Relaxed structures from a DFT study of an O vacancy in amorphous In-Zn oxide (In:Zn = 5:1)

They can include metastable forms and reference structures, such as a clean host or a free molecule. Learned potentials proposed many of the starting structures, and made any amorphous part.

A periodic cell (In60O101Zn12, charge +2), relaxed in HSE06:
173
Lattice="13.3101 0 0 0 13.3101 0 0 0 13.3101" pbc="T T T"
O 4.196 3.585 0.189
O 12.305 5.544 0.239
O 11.112 9.171 0.213
O 12.207 12.753 0.246
In 2.453 8.612 0.344
O 1.216 2.13 0.439
In 12.791 10.475 0.421
O 6.703 0.352 0.524
In 10.142 2.456 0.491
In 5.707 2.247 0.627
O 3.08 12.659 0.581
In 8.046 5.123 0.755
Zn 11.152 7.032 0.825
O 8.051 8.907 0.806
In 5.795 8.395 0.909
O 9.71 11.985 0.86
In 0.039 3.929 0.985
In 3.412 5.407 1.034
O 7.375 3.277 1.507
O 1.187 9.995 1.498
In 2.363 0.916 1.71
O 2.299 7.069 1.748
In 9.598 10.105 1.736
O 6.722 6.353 1.838
O 3.992 9.241 1.764
O 9.536 6.088 1.881
In 8.068 13.045 1.899
O 9.825 1.09 2.127
O 11.35 3.385 2.081
In 3.049 11.166 2.069
In 11.356 12.839 2.124
O 4.465 1.567 2.366
O 11.88 10.852 2.392
O 1.376 12.53 2.743
O 0.881 4.656 2.797
O 12.046 6.828 2.762
In 8.176 7.637 2.768
O 7.973 11.213 2.756
O 4.217 4.931 2.881
O 6.239 8.658 3.042
In 0.797 6.752 3.069
O 4.73 11.757 3.147
In 10.861 5.089 3.264
O 9.805 8.774 3.258
O 1.947 1.98 3.468
In 7.695 2.812 3.462
In 0.369 10.516 3.513
O 7.271 0.818 3.638
In 3.868 3.11 3.734
In 6.025 5.674 3.692
O 12.161 0.479 3.826
In 3.835 8.425 3.76
In 10.931 2.172 3.858
O 2.416 10.087 3.94
In 6.367 10.576 3.9
In 5.124 0.249 4.003
O 9.386 3.623 4.229
O 13.281 8.636 4.426
In 0.926 0.199 4.524
O 6.172 3.745 4.49
In 11.31 8.043 4.461
In 0.894 3.467 4.551
O 7.731 6.688 4.637
O 2.231 7.099 4.626
O 12.184 3.705 4.73
O 4.932 6.945 4.93
O 9.662 11.837 5.083
O 10.793 6.064 5.155
O 4.556 1.807 5.323
O 4.775 9.71 5.325
O 13.197 11.697 5.287
O 6.267 12.315 5.309
O 2.879 13.073 5.253
O 2.749 3.962 5.39
O 9.948 1.18 5.468
In 3.3 11.115 5.546
In 8.142 13.302 5.547
Zn 6.464 7.969 5.683
O 7.295 9.735 5.792
In 11.357 12.745 5.764
O 0.869 1.779 6.037
In 3.535 5.763 5.973
O 10.068 8.514 6.126
In 1.351 8.248 6.159
Zn 9.252 2.945 6.286
In 9.066 6.538 6.338
Zn 11.82 4.822 6.37
In 9.173 10.394 6.449
In 5.862 2.961 6.524
In 2.911 1.363 6.629
O 7.563 1.772 6.768
O 1.893 10.207 6.83
In 6.135 10.969 7.044
O 8.315 4.661 7.13
Zn 13.231 10.624 7.11
O 5.115 4.786 7.157
O 10.901 3.305 7.331
O 2.754 7.095 7.285
O 12.922 8.36 7.284
Zn 12.496 1.954 7.356
O 7.318 7.338 7.446
O 7.951 12.053 7.405
O 11.279 10.809 7.528
O 4.346 11.816 7.546
O 12.077 0.098 7.551
O 13.217 5.094 7.654
O 4.56 1.977 8.102
O 10.579 6.505 8.107
In 10.906 8.734 8.092
O 2.526 0.162 8.357
In 6.598 5.592 8.42
O 9.001 9.693 8.527
Zn 7.992 1.085 8.591
In 9.764 4.557 8.726
In 2.526 11.21 8.654
In 12.902 6.786 8.772
In 4.727 0.029 9.029
O 0.026 2.239 9.074
O 0.441 11.023 9.11
In 3.306 7.474 9.201
In 7.336 8.525 9.209
In 11.692 12.161 9.224
Zn 12.916 4.018 9.299
O 6.375 10.391 9.262
O 9.567 13.275 9.351
O 3.426 9.495 9.451
In 8.279 11.565 9.492
O 8.601 2.677 9.613
Zn 4.361 3.291 9.62
O 5.619 7.274 9.679
O 1.25 7.644 9.715
O 6.677 0.101 9.767
In 1.639 1.33 9.775
O 8.272 5.521 9.865
O 11.919 8.454 9.952
O 5.747 4.458 10.053
O 11.032 3.724 10.192
In 10.352 1.731 10.382
O 3.771 12.065 10.428
O 2.886 2.723 10.603
O 12.981 5.483 10.575
In 0.499 9.367 10.604
O 3.236 6.024 10.694
O 10.788 10.903 10.83
O 11.787 0.288 10.881
In 4.742 10.16 10.891
O 8.484 8.599 11.013
In 7.557 3.809 11.087
Zn 8.504 6.686 11.44
O 1.423 0.345 11.512
In 5.165 6.126 11.457
In 10.566 8.839 11.485
In 1.312 6.244 11.591
O 8.176 11.717 11.639
In 7.345 0.396 11.836
O 6.476 2.278 11.946
In 11.295 4.916 11.895
O 0.421 10.916 11.967
O 10.3 6.798 12.149
In 2.321 11.909 12.114
In 10.357 12.4 12.185
O 9.421 1.044 12.254
O 7.057 5.631 12.287
O 5.938 9.333 12.318
O 3.194 10.062 12.339
O 0.882 8.092 12.387
Zn 7.745 9.905 12.392
In 13.082 1 12.486
Zn 2.617 3.125 12.455
O 9.296 4.022 12.685
O 11.979 2.738 12.777
O 1.744 4.807 13.081
O 4.436 6.956 13.261

A periodic cell (In60O101Zn12, charge +2), relaxed in r2SCAN:
173
Lattice="13.3101 0 0 0 13.3101 0 0 0 13.3101" pbc="T T T"
O 12.485 5.588 0.118
O 11.07 9.168 0.21
O 12.158 12.722 0.25
In 2.498 8.635 0.344
In 12.787 10.425 0.444
O 6.657 0.365 0.523
In 10.103 2.424 0.474
In 5.674 2.329 0.55
O 3.058 12.634 0.578
O 0.817 1.967 0.764
In 8.06 5.113 0.761
Zn 11.206 7.017 0.786
O 8.016 8.875 0.811
In 5.799 8.473 0.901
O 9.679 11.98 0.883
In 0.036 3.898 1.032
In 3.438 5.476 1.077
O 7.402 3.24 1.468
O 1.191 9.989 1.52
In 2.289 0.901 1.707
O 4.006 9.365 1.689
In 9.585 10.091 1.741
O 9.558 6.1 1.858
O 6.71 6.31 1.85
O 2.433 7.176 1.946
In 8.032 13.022 1.877
O 11.339 3.413 2.033
In 3.004 11.187 2.113
In 11.348 12.821 2.143
O 9.807 1.093 2.151
O 4.42 1.646 2.223
O 11.854 10.809 2.418
O 12.044 6.834 2.699
O 7.897 11.171 2.734
O 0.929 4.68 2.824
In 8.15 7.617 2.762
O 1.355 12.497 2.782
O 4.25 4.878 2.861
In 0.791 6.774 3.132
O 6.148 8.6 3.056
In 10.848 5.091 3.264
O 9.753 8.781 3.288
O 4.656 11.735 3.271
In 7.708 2.791 3.432
O 1.963 1.954 3.524
In 0.361 10.488 3.538
O 7.256 0.796 3.628
In 3.835 3.089 3.735
In 6.025 5.672 3.725
In 3.8 8.341 3.69
O 12.171 0.467 3.84
In 10.945 2.171 3.84
In 5.152 0.252 3.98
O 2.409 10.013 3.967
In 6.35 10.526 3.954
O 9.386 3.618 4.231
In 11.295 8.04 4.436
O 13.294 8.577 4.436
O 6.22 3.75 4.517
In 0.917 0.181 4.571
In 0.881 3.462 4.582
O 12.166 3.739 4.713
O 7.696 6.724 4.661
O 2.217 7.015 4.728
O 4.887 6.857 5.003
O 9.669 11.792 5.03
O 10.764 6.068 5.136
O 4.598 1.8 5.253
O 4.774 9.595 5.318
O 13.187 11.656 5.304
O 6.275 12.29 5.339
O 2.864 13.062 5.288
O 9.963 1.156 5.452
O 2.754 3.885 5.464
In 3.37 11.099 5.519
In 8.161 13.262 5.541
Zn 6.348 7.994 5.734
O 7.298 9.714 5.833
In 11.352 12.721 5.757
O 0.829 1.788 6.07
In 3.472 5.72 6.081
O 10.094 8.498 6.122
In 1.409 8.254 6.199
Zn 9.25 2.908 6.266
In 9.01 6.539 6.34
Zn 11.789 4.88 6.382
In 5.945 2.943 6.492
In 9.209 10.364 6.457
In 2.93 1.391 6.611
O 7.616 1.717 6.767
O 1.904 10.224 6.814
O 8.194 4.609 7.114
Zn 13.245 10.618 7.126
In 6.19 10.979 7.129
Zn 12.463 1.953 7.347
O 10.892 3.309 7.283
O 12.984 8.344 7.343
O 4.977 4.646 7.359
O 8.042 12.023 7.432
O 12.11 0.08 7.534
O 2.646 6.981 7.465
O 7.215 7.32 7.469
O 11.296 10.767 7.538
O 4.368 11.825 7.531
O 13.207 5.11 7.658
O 4.636 1.913 7.962
O 10.465 6.459 8.021
In 10.939 8.643 8.101
O 2.539 0.196 8.375
In 6.577 5.574 8.48
O 9.024 9.594 8.538
Zn 8.03 1.033 8.6
In 2.562 11.2 8.635
In 9.713 4.524 8.691
In 13.126 6.809 8.826
In 4.735 0.059 9.033
O 13.213 2.193 9.128
Zn 4.346 3.497 9.135
O 0.476 11.021 9.132
In 7.317 8.482 9.249
In 11.73 12.155 9.218
Zn 12.887 4.009 9.269
O 3.582 9.455 9.26
O 6.439 10.392 9.295
O 9.617 13.277 9.35
In 3.357 7.402 9.364
In 8.428 11.487 9.53
O 8.616 2.657 9.599
O 6.694 0.081 9.758
In 1.62 1.389 9.771
O 5.566 7.227 9.815
O 8.274 5.53 9.878
O 1.346 7.672 9.959
O 11.987 8.423 9.971
O 11.025 3.743 10.13
O 5.733 4.419 10.078
O 2.902 2.933 10.225
In 10.411 1.735 10.397
O 3.763 12.064 10.421
O 12.996 5.468 10.559
In 0.57 9.433 10.713
In 4.733 10.15 10.831
O 10.692 10.886 10.753
O 11.819 0.239 10.901
O 3.142 5.875 10.907
In 7.561 3.783 11.078
O 8.461 8.587 11.064
Zn 8.521 6.673 11.468
In 10.575 8.821 11.462
O 1.522 0.502 11.589
In 5.139 5.958 11.612
O 8.206 11.707 11.669
In 7.327 0.361 11.832
Zn 3.002 3.849 11.848
In 1.086 6.279 11.846
O 6.465 2.251 11.916
In 11.287 4.855 11.885
O 2.94 9.944 12.036
O 0.328 11.043 11.98
In 2.298 11.948 12.084
O 9.409 1.023 12.244
O 10.33 6.773 12.165
In 10.371 12.377 12.196
O 7.089 5.638 12.305
O 5.889 9.554 12.39
Zn 7.747 9.926 12.408
In 13.063 0.999 12.514
O 11.877 2.751 12.645
O 0.717 8.164 12.605
O 9.291 4.019 12.659
O 4.493 4.025 13.142
O 1.807 4.747 13.159
O 4.381 7.095 13.283

A periodic cell (In60O101Zn12, charge +2), relaxed in HSE06:
173
Lattice="13.3101 0 0 0 13.3101 0 0 0 13.3101" pbc="T T T"
O 12.427 5.554 0.168
O 11.14 9.157 0.215
O 12.204 12.687 0.204
In 2.485 8.622 0.357
In 12.825 10.455 0.391
O 6.699 0.374 0.539
In 10.11 2.443 0.475
In 5.687 2.31 0.581
O 3.048 12.701 0.627
O 0.773 1.961 0.779
In 8.043 5.137 0.756
Zn 11.199 7 0.817
O 8.065 8.919 0.847
In 5.797 8.42 0.943
O 9.711 11.978 0.863
In 0.044 3.908 1.031
In 3.41 5.442 1.029
O 7.358 3.3 1.506
O 1.195 9.991 1.513
In 2.248 0.912 1.729
O 2.206 7.032 1.682
O 6.724 6.377 1.843
O 3.987 9.209 1.835
In 9.643 10.108 1.762
O 9.54 6.091 1.876
In 8.078 13.037 1.881
O 11.32 3.415 2.048
O 9.846 1.081 2.113
In 3.047 11.16 2.068
In 11.399 12.835 2.093
O 4.441 1.659 2.259
O 11.882 10.838 2.387
O 0.904 4.657 2.838
O 4.238 4.922 2.849
O 12.042 6.808 2.757
In 8.192 7.648 2.774
O 7.994 11.22 2.775
O 1.353 12.491 2.788
In 0.795 6.755 3.102
O 6.243 8.655 3.091
O 4.759 11.762 3.097
In 10.84 5.086 3.274
O 9.816 8.776 3.289
In 7.689 2.819 3.448
O 1.978 1.96 3.527
In 0.371 10.5 3.516
O 7.268 0.825 3.62
In 3.842 3.12 3.717
In 6.025 5.697 3.689
O 12.163 0.463 3.824
In 10.934 2.162 3.819
In 3.861 8.444 3.832
In 5.142 0.26 3.915
In 6.384 10.587 3.909
O 2.422 10.088 3.969
O 9.383 3.611 4.224
O 13.293 8.601 4.432
O 6.199 3.782 4.513
In 11.314 8.027 4.482
In 0.912 0.175 4.559
In 0.892 3.446 4.576
O 7.74 6.691 4.647
O 12.179 3.684 4.716
O 2.258 7.102 4.659
O 4.944 6.908 4.998
O 9.644 11.811 5.103
O 4.569 1.794 5.23
O 10.789 6.049 5.166
O 13.178 11.667 5.303
O 6.247 12.321 5.299
O 2.863 13.05 5.272
O 9.943 1.158 5.421
O 2.758 3.962 5.406
O 4.781 9.722 5.361
In 8.134 13.28 5.535
In 3.283 11.105 5.587
Zn 6.485 7.967 5.698
In 11.341 12.741 5.737
O 7.299 9.731 5.804
In 3.519 5.752 6.027
O 0.875 1.766 6.063
O 10.062 8.494 6.147
In 1.358 8.228 6.202
Zn 9.263 2.912 6.261
Zn 11.816 4.798 6.366
In 9.061 6.527 6.357
In 5.899 2.912 6.461
In 9.174 10.38 6.483
In 2.938 1.332 6.613
O 7.599 1.747 6.758
O 1.891 10.182 6.869
In 6.122 10.961 7.042
O 8.271 4.651 7.13
Zn 13.216 10.625 7.118
O 10.887 3.285 7.311
O 5.016 4.636 7.332
O 12.92 8.323 7.302
Zn 12.492 1.923 7.371
O 2.771 7.081 7.361
O 7.928 12.043 7.417
O 12.052 0.072 7.534
O 7.283 7.323 7.484
O 11.261 10.774 7.549
O 4.326 11.774 7.577
O 13.212 5.067 7.654
O 4.624 1.875 7.956
O 10.557 6.481 8.108
In 10.894 8.709 8.117
O 2.537 0.17 8.39
In 6.604 5.579 8.455
O 8.97 9.672 8.549
Zn 8.002 1.061 8.6
In 9.74 4.524 8.713
In 2.515 11.206 8.693
In 12.891 6.75 8.791
In 4.727 0.019 9.038
O 13.29 2.195 9.11
Zn 4.376 3.492 9.125
O 0.424 11.022 9.1
In 11.662 12.151 9.221
Zn 12.9 3.987 9.296
In 3.276 7.418 9.317
In 7.296 8.514 9.254
O 6.328 10.369 9.284
O 9.566 13.249 9.367
In 8.248 11.551 9.503
O 8.593 2.654 9.62
O 3.268 9.466 9.631
O 5.542 7.265 9.733
O 6.676 0.075 9.775
In 1.66 1.381 9.787
O 1.226 7.57 9.782
O 8.277 5.507 9.873
O 11.929 8.432 9.959
O 5.736 4.459 10.063
O 2.952 2.903 10.228
O 11.012 3.714 10.154
In 10.362 1.726 10.414
O 3.762 12.066 10.449
O 12.949 5.448 10.581
In 0.532 9.372 10.577
O 10.799 10.871 10.838
O 11.787 0.259 10.882
O 3.174 5.928 10.851
O 8.491 8.574 11.031
In 4.714 10.156 10.954
In 7.532 3.794 11.082
Zn 8.536 6.662 11.444
In 5.161 6.081 11.538
In 10.581 8.817 11.497
O 1.501 0.498 11.591
O 8.173 11.692 11.647
In 1.154 6.253 11.731
In 7.337 0.369 11.853
O 6.48 2.251 11.939
Zn 3.039 3.75 11.883
In 11.284 4.85 11.903
O 0.479 10.937 11.94
In 2.329 11.977 12.135
O 10.328 6.766 12.172
In 10.356 12.372 12.182
O 9.402 1.012 12.256
O 7.074 5.645 12.291
O 5.957 9.332 12.343
O 0.869 8.161 12.413
Zn 7.767 9.885 12.416
In 13.048 1.01 12.495
O 3.265 10.168 12.502
O 11.857 2.734 12.645
O 9.268 4.019 12.681
O 1.779 4.704 13.061
O 4.428 3.898 13.23
O 4.409 7.038 13.283

A periodic cell (In60O101Zn12, charge +2), relaxed in r2SCAN:
173
Lattice="13.3101 0 0 0 13.3101 0 0 0 13.3101" pbc="T T T"
O 1.866 5.03 0.004
O 12.336 5.481 0.141
O 4.352 3.776 0.203
O 1.147 2.369 0.28
In 2.477 8.764 0.301
O 10.804 8.823 0.395
O 6.69 0.284 0.504
In 10.009 2.412 0.466
In 5.738 2.231 0.604
In 12.73 9.689 0.578
In 8.011 5.054 0.735
Zn 11.051 6.865 0.751
In 5.685 8.669 0.804
O 7.845 8.835 0.817
O 9.932 11.902 0.761
O 2.998 12.935 0.78
O 12.96 0.07 0.879
O 4.034 9.957 0.931
In 0.124 4.061 1.101
In 3.576 5.553 1.182
O 7.659 3.067 1.366
O 1.189 9.995 1.57
In 1.507 0.775 1.689
In 9.539 10.041 1.71
O 9.532 6.004 1.844
In 8.176 13.039 1.805
O 11.421 3.325 1.973
O 6.679 6.142 1.952
O 9.941 0.973 2.093
O 2.627 7.381 2.086
In 3.038 11.291 2.15
In 11.497 12.703 2.12
O 11.868 10.661 2.399
O 4.942 1.776 2.518
O 7.851 11.152 2.541
O 12.09 6.776 2.67
In 8.111 7.516 2.675
O 0.991 4.729 2.889
O 5.748 8.682 2.96
O 1.39 12.381 3.032
O 4.149 4.955 3.069
In 0.856 6.823 3.122
In 10.89 5 3.236
O 9.646 8.731 3.269
O 1.881 1.928 3.428
In 7.652 2.775 3.397
O 4.585 11.764 3.471
O 7.459 0.74 3.617
In 0.4 10.463 3.562
In 3.819 3.031 3.744
In 10.964 2.086 3.814
In 3.786 8.199 3.803
O 12.214 0.401 3.89
In 5.995 5.631 3.872
O 2.544 9.91 3.918
In 6.369 10.536 3.898
In 5.336 0.309 3.985
O 9.4 3.54 4.15
In 11.288 7.998 4.317
O 0.01 8.537 4.394
In 0.88 3.451 4.614
O 6.245 3.698 4.563
O 7.652 6.771 4.62
O 12.161 3.709 4.685
In 0.873 0.137 4.783
O 2.187 6.923 4.807
O 9.689 11.797 4.897
O 10.741 6.036 5.061
O 4.878 6.898 5.119
O 13.16 11.557 5.327
O 6.363 12.296 5.3
O 4.577 1.735 5.367
In 3.405 11.122 5.441
O 10.024 1.156 5.508
O 2.757 3.816 5.511
O 4.872 9.698 5.61
O 7.383 9.696 5.615
O 2.699 13.012 5.636
In 8.237 13.274 5.556
Zn 6.352 8.034 5.783
In 11.343 12.656 5.77
O 10.167 8.472 6.024
O 0.841 1.843 6.143
Zn 9.262 2.943 6.205
In 3.444 5.683 6.151
In 1.394 8.237 6.202
In 9.002 6.532 6.269
In 9.246 10.325 6.306
Zn 11.767 4.951 6.395
In 5.921 2.943 6.56
In 2.931 1.469 6.726
O 7.612 1.727 6.762
O 1.916 10.218 6.758
In 6.194 10.933 7.01
O 8.199 4.587 7.055
Zn 13.193 10.541 7.114
O 10.906 3.345 7.249
O 5.058 4.735 7.199
O 12.993 8.41 7.34
O 8.103 11.96 7.339
Zn 12.398 1.994 7.376
O 7.247 7.307 7.41
O 11.24 10.83 7.418
O 12.223 0.099 7.47
O 2.622 7.024 7.506
O 13.218 5.22 7.652
O 4.457 11.882 7.661
O 10.44 6.42 7.914
In 10.899 8.61 8.035
O 4.579 2.054 8.17
O 9.004 9.51 8.349
In 6.514 5.595 8.423
O 2.62 0.199 8.545
In 2.485 11.314 8.479
Zn 8.128 1.153 8.579
In 9.662 4.542 8.663
In 13.175 6.898 8.882
In 4.846 0.109 9.058
O 6.538 10.366 9.148
O 0.422 11.117 9.109
In 11.655 12.232 9.112
O 13.218 2.213 9.182
Zn 12.91 4.063 9.204
In 7.422 8.434 9.204
O 9.691 0.126 9.267
In 3.326 7.628 9.341
O 3.493 9.7 9.37
In 8.477 11.509 9.401
O 6.837 0.098 9.678
O 8.622 2.738 9.657
Zn 4.345 3.291 9.738
O 5.573 7.329 9.685
O 8.198 5.591 9.82
In 1.61 1.401 9.857
O 11.939 8.417 9.86
O 11.059 3.803 10.022
O 5.692 4.508 10.11
O 1.311 7.875 10.054
O 10.361 10.939 10.343
In 10.421 1.799 10.525
O 13.124 5.476 10.569
In 4.983 10.348 10.605
O 2.855 2.783 10.737
In 0.496 9.685 10.734
O 3.199 6.138 10.83
O 4.305 12.322 10.821
O 11.751 0.094 11.008
O 8.562 8.59 11.024
In 7.512 3.822 11.091
Zn 8.556 6.667 11.44
O 1.331 0.195 11.475
In 5.152 6.194 11.514
In 10.688 8.876 11.458
O 8.093 11.648 11.633
In 7.263 0.339 11.782
In 11.312 4.847 11.793
In 1.262 6.346 11.772
O 6.376 2.248 11.883
O 2.193 10.248 11.931
O 10.375 6.739 12.013
O 12.277 10.382 12.014
In 10.239 12.225 12.008
O 5.885 9.323 12.084
In 2.731 12.199 12.21
O 9.318 0.935 12.251
O 7.045 5.698 12.302
Zn 7.726 9.832 12.315
In 13.029 1.086 12.411
O 11.628 2.615 12.383
Zn 2.691 3.32 12.58
O 9.245 4.028 12.584
O 0.672 8.051 12.864
O 4.385 7.145 13.306

A periodic cell (In60O101Zn12, charge +2), relaxed in HSE06:
173
Lattice="13.3101 0 0 0 13.3101 0 0 0 13.3101" pbc="T T T"
O 4.443 7.112 0.007
O 4.326 3.725 0.236
O 12.303 5.438 0.166
O 1.129 2.365 0.285
In 2.445 8.774 0.322
O 10.803 8.823 0.393
O 6.708 0.298 0.515
In 10.033 2.418 0.474
In 5.749 2.238 0.631
In 12.72 9.683 0.567
In 8.012 5.05 0.739
O 9.931 11.895 0.745
Zn 11.049 6.858 0.756
In 5.678 8.675 0.813
O 7.83 8.855 0.835
O 2.967 12.909 0.77
O 12.959 0.077 0.878
O 4.005 9.931 0.944
In 0.143 4.063 1.099
In 3.59 5.537 1.154
O 7.625 3.098 1.404
O 1.156 9.979 1.578
In 1.503 0.767 1.679
In 9.53 10.044 1.7
O 9.54 5.985 1.849
In 8.176 13.046 1.818
O 11.423 3.309 1.992
O 6.715 6.155 1.967
O 9.943 0.967 2.078
O 2.617 7.355 2.075
In 11.496 12.709 2.103
In 3.047 11.293 2.153
O 11.873 10.683 2.38
O 4.936 1.764 2.532
O 7.868 11.167 2.559
O 12.1 6.756 2.691
In 8.15 7.498 2.676
O 0.975 4.726 2.886
O 4.184 4.941 3.028
O 5.708 8.718 2.962
O 1.393 12.37 3.025
In 0.856 6.812 3.127
In 10.906 4.987 3.239
O 9.675 8.72 3.237
O 1.884 1.924 3.403
In 7.663 2.778 3.418
O 4.595 11.771 3.466
O 7.464 0.751 3.624
In 0.388 10.46 3.554
In 3.815 3.036 3.727
In 10.97 2.08 3.819
In 3.769 8.177 3.757
O 12.208 0.394 3.886
In 6.005 5.631 3.862
O 2.557 9.901 3.893
In 6.373 10.547 3.901
In 5.342 0.313 3.987
O 9.415 3.53 4.148
In 11.29 7.986 4.318
O -0.001 8.543 4.387
In 0.893 3.432 4.597
O 6.258 3.706 4.569
O 7.655 6.779 4.616
O 12.183 3.691 4.693
In 0.88 0.121 4.766
O 2.181 6.945 4.803
O 9.683 11.804 4.945
O 10.739 6.03 5.056
O 4.875 6.904 5.082
O 13.159 11.562 5.32
O 6.369 12.315 5.297
O 4.551 1.735 5.36
O 2.757 3.869 5.449
In 3.394 11.088 5.419
O 10.019 1.154 5.5
O 7.385 9.715 5.605
O 2.693 12.965 5.632
In 8.237 13.282 5.57
O 4.892 9.737 5.66
Zn 6.354 8.046 5.767
In 11.348 12.657 5.766
O 10.162 8.48 6.011
O 0.887 1.815 6.12
In 3.464 5.696 6.133
Zn 9.268 2.946 6.212
In 1.389 8.225 6.212
In 9.002 6.531 6.266
In 9.234 10.326 6.318
Zn 11.767 4.945 6.399
In 5.893 2.93 6.546
In 2.94 1.395 6.73
O 7.597 1.74 6.77
O 1.923 10.201 6.753
In 6.187 10.959 7.005
O 8.221 4.605 7.065
Zn 13.194 10.541 7.12
O 5.071 4.731 7.194
O 10.909 3.347 7.261
O 12.998 8.407 7.34
Zn 12.41 1.985 7.385
O 7.245 7.308 7.406
O 11.242 10.826 7.434
O 8.083 11.966 7.355
O 12.186 0.096 7.477
O 2.666 7.037 7.488
O 13.199 5.248 7.676
O 4.467 11.892 7.706
O 10.421 6.431 7.908
In 10.895 8.61 8.012
O 4.557 2.038 8.161
O 9.008 9.515 8.345
In 6.534 5.591 8.413
In 2.499 11.3 8.465
O 2.61 0.185 8.556
Zn 8.105 1.162 8.601
In 9.674 4.549 8.666
In 13.143 6.906 8.902
In 4.83 0.113 9.086
O 13.271 2.24 9.149
O 6.545 10.366 9.148
O 0.445 11.115 9.104
In 11.625 12.232 9.114
Zn 12.918 4.077 9.223
In 7.427 8.442 9.186
O 9.668 0.122 9.292
In 3.325 7.642 9.329
O 3.483 9.704 9.406
In 8.473 11.508 9.404
O 6.801 0.139 9.711
O 8.628 2.744 9.674
Zn 4.338 3.318 9.703
O 5.593 7.343 9.68
O 8.203 5.576 9.817
O 11.907 8.407 9.834
In 1.624 1.408 9.857
O 11.058 3.806 10.035
O 1.301 7.876 10.037
O 5.697 4.521 10.101
O 10.351 10.951 10.362
In 10.399 1.805 10.542
O 13.131 5.486 10.593
In 5 10.363 10.594
O 2.861 2.791 10.72
In 0.512 9.689 10.711
O 3.226 6.189 10.833
O 4.284 12.312 10.832
O 11.732 0.095 11.009
O 8.563 8.587 11.014
In 7.51 3.828 11.093
Zn 8.57 6.66 11.425
In 10.693 8.864 11.449
O 1.33 0.226 11.48
In 5.185 6.23 11.495
O 8.07 11.664 11.619
In 7.26 0.361 11.796
In 11.316 4.846 11.799
In 1.294 6.348 11.757
O 6.404 2.27 11.923
O 10.387 6.735 12.006
O 2.143 10.26 11.96
O 12.294 10.309 11.989
In 10.19 12.252 11.997
O 5.861 9.356 12.1
In 2.703 12.196 12.197
O 9.31 0.944 12.258
O 7.059 5.688 12.299
Zn 7.71 9.826 12.3
In 13.015 1.075 12.41
O 11.621 2.595 12.376
Zn 2.689 3.296 12.578
O 9.249 4.019 12.611
O 0.695 8.006 12.883
O 1.875 5.025 13.296
